Relaxed surfaces of Zn2InNaTe4 (I-4)

Miller indices refer to the conventional cell with roughly a = 6.5 Å, c = 12.6 Å. A slab's termination, or an adsorbate's site, needn't be the most stable one. Unless it was free, the lattice is the bulk crystal's, which may come from another functional.

A (102) slab (5 In, 5 Na, 20 Te and 10 Zn atoms), relaxed in r2SCAN with the first 8 atoms held:
40
Lattice="6.4362 0 0 0 18.0746 0 0 0 24.1256" pbc="T T F"
Te 4.766 6.812 11.928
Te 4.635 2.058 12.049
Na 0 4.388 12.035
Zn 0 8.907 12.035
Te 5.019 11.182 11.963
Zn 0 13.426 12.035
In 0 17.944 12.035
Te 4.888 15.576 12.197
Te 5.331 15.786 6.92
Te 4.488 11.62 7.325
Na 6.271 9.175 7.395
Te 4.666 6.551 7.46
Te 4.708 1.966 7.566
Zn 6.145 17.887 8.044
Zn 6.028 13.586 8.051
In 6.02 4.316 8.225
Na 3.51 15.647 9.352
Te 1.89 4.425 9.721
Zn 3.294 6.812 9.696
Zn 3.204 2.086 9.799
Te 1.607 8.84 9.827
In 3.22 11.179 9.753
Te 1.639 18.032 9.754
Te 1.489 13.455 9.86
Te 1.681 13.522 14.103
Te 1.526 8.892 14.185
In 3.17 6.601 14.26
Zn 3.269 15.769 14.321
Te 1.751 17.951 14.314
Zn 3.351 2.016 14.435
Te 1.699 4.241 14.445
Na 3.463 11.131 14.664
Zn 5.978 4.426 15.892
Zn 6.125 8.848 15.975
In 6.089 13.348 15.96
Te 4.704 2.354 16.607
Te 4.805 6.7 16.569
Na 6.216 17.84 16.618
Te 4.397 15.362 16.684
Te 5.307 10.987 17.137

A (102) slab (10 In, 10 Na, 40 Te and 20 Zn atoms), relaxed in r2SCAN with the first 32 atoms held:
80
Lattice="6.4362 0 0 0 36.1493 0 0 0 26.1155" pbc="T T F"
Te 1.548 13.558 11.659
Te 1.801 17.928 11.694
Te 1.548 31.632 11.659
Te 1.801 36.002 11.694
Zn 3.218 2.097 11.765
In 3.218 6.615 11.765
Te 1.417 8.803 11.78
Na 3.218 11.134 11.765
Zn 3.218 15.653 11.765
Zn 3.218 20.171 11.765
In 3.218 24.69 11.765
Te 1.417 26.878 11.78
Na 3.218 29.209 11.765
Zn 3.218 33.727 11.765
Te 1.67 4.247 11.928
Te 1.67 22.322 11.928
Te 4.766 2.228 13.918
Te 4.766 20.303 13.918
Zn 0 4.323 14.024
Te 5.019 6.598 13.953
Zn 0 8.842 14.024
In 0 13.361 14.024
Te 4.635 15.549 14.039
Na 0 17.879 14.024
Zn 0 22.398 14.024
Te 5.019 24.673 13.953
Zn 0 26.917 14.024
In 0 31.435 14.024
Te 4.635 33.623 14.039
Na 0 35.954 14.024
Te 4.888 10.993 14.187
Te 4.888 29.067 14.187
Te 1.459 7.247 7.981
Te 4.01 6.896 9.068
Te 5.131 11.081 9.062
Te 4.937 29.285 9.187
Na 0.041 4.734 9.28
Te 4.458 25.028 9.309
Zn 0.317 9.131 9.444
Te 4.642 15.45 9.496
Te 4.6 20.063 9.497
Na 6.297 22.61 9.521
Te 4.644 33.609 9.514
Te 4.675 2.14 9.558
Zn 6.031 13.244 10.001
Zn 5.852 27.058 10.083
Zn 5.961 31.388 10.073
In 5.936 35.973 10.145
In 5.944 17.797 10.159
Te 1.581 9.001 16.142
Te 1.68 26.983 16.09
In 3.108 1.919 16.155
Te 1.57 4.338 16.245
Te 1.756 13.363 16.248
Te 1.503 22.361 16.198
In 3.166 20.059 16.251
Zn 3.29 29.183 16.327
Te 1.734 31.373 16.29
Zn 3.24 11.117 16.363
Zn 3.351 15.462 16.417
Te 1.698 17.712 16.437
Zn 3.356 33.443 16.38
Te 1.644 35.712 16.474
Na 3.461 6.765 16.649
Na 3.46 24.562 16.628
Zn 6.281 3.297 17.627
In 5.613 8.562 17.852
Zn 5.969 17.875 17.871
Zn 5.915 35.73 17.898
Zn 6.107 22.275 17.978
In 6.085 26.775 17.958
Te 4.619 1.825 18.64
Na 6.332 13.214 18.633
Te 4.725 15.796 18.574
Te 4.785 20.152 18.577
Te 4.623 33.705 18.62
Te 4.35 10.958 18.713
Te 4.412 28.823 18.686
Na 6.3 31.197 18.663
Te 5.269 24.44 19.117

A (103) slab (3 In, 3 Na, 12 Te and 6 Zn atoms), relaxed in r2SCAN with the first 10 atoms held:
24
Lattice="6.4362 0 0 -3.2181 11.5522 0 0 0 24.9823" pbc="T T F"
Te 4.635 5.627 10.503
Na 0 7.915 10.945
Te -1.67 10.313 11.314
Zn 3.218 0.795 11.828
Te 1.801 3.04 12.203
Zn 3.218 5.226 12.712
Te 1.67 7.303 13.292
In 3.218 9.657 13.596
Te 4.635 0.248 14.038
Na 0 2.537 14.479
Na 4.199 3.565 7.662
Te 1.201 4.278 7.746
Te 1.696 8.534 8.395
Zn 2.537 6.211 8.962
Te 4.723 1.156 9.604
Zn 2.783 10.41 9.676
In 0.017 3.367 10.118
Te 4.823 5.011 14.782
Zn 0.024 7.183 15.469
Zn -0.511 11.526 15.75
Te -1.679 9.233 15.914
In 2.669 4.528 16.497
Te 1.751 1.972 17.004
Te 1.216 6.483 17.65

A (105) slab (5 In, 5 Na, 20 Te and 10 Zn atoms), relaxed in r2SCAN with the first 16 atoms held:
40
Lattice="6.4362 0 0 -3.2181 17.2961 0 0 0 28.1329" pbc="T T F"
In 3.218 1.66 11.87
Te 1.548 14.077 12.132
Zn 0 8.811 12.46
Te 1.417 3.668 12.741
Zn 3.218 15.962 13.05
Te -1.548 10.726 13.453
Na 3.218 5.818 13.64
Te 5.019 0.787 13.876
In 0 12.969 14.231
Te 1.548 8.089 14.492
Zn 0 2.824 14.821
Te -1.801 14.976 15.101
Zn 3.218 9.975 15.411
Te 4.888 4.739 15.813
Na 0 17.126 16.001
Te 1.801 12.096 16.237
Te 4.781 8.806 7.438
Te 1.395 5.741 8.603
Te -1.189 13.013 8.719
Zn -0.44 10.548 8.885
Zn 3.197 4.167 9.104
In 3.226 7.872 9.458
Te 4.967 2.606 9.784
Zn -0.403 14.632 10.48
Te 1.495 9.824 10.565
Zn -0.001 4.767 10.716
Na 3.496 12.033 10.961
Te -1.713 16.844 10.968
Te 4.955 6.808 11.546
In -0.077 7.017 16.495
Te 1.547 2.123 16.817
Zn 2.79 14.432 16.778
Te 4.732 9.09 17.535
Zn 2.967 4.157 17.814
Na 1.506 9.463 18.118
In 5.808 1.403 18.396
Te 1.721 16.067 18.424
Te 1.536 6.232 18.703
Na 4.835 6.172 19.341
Te 4.257 3.078 19.875
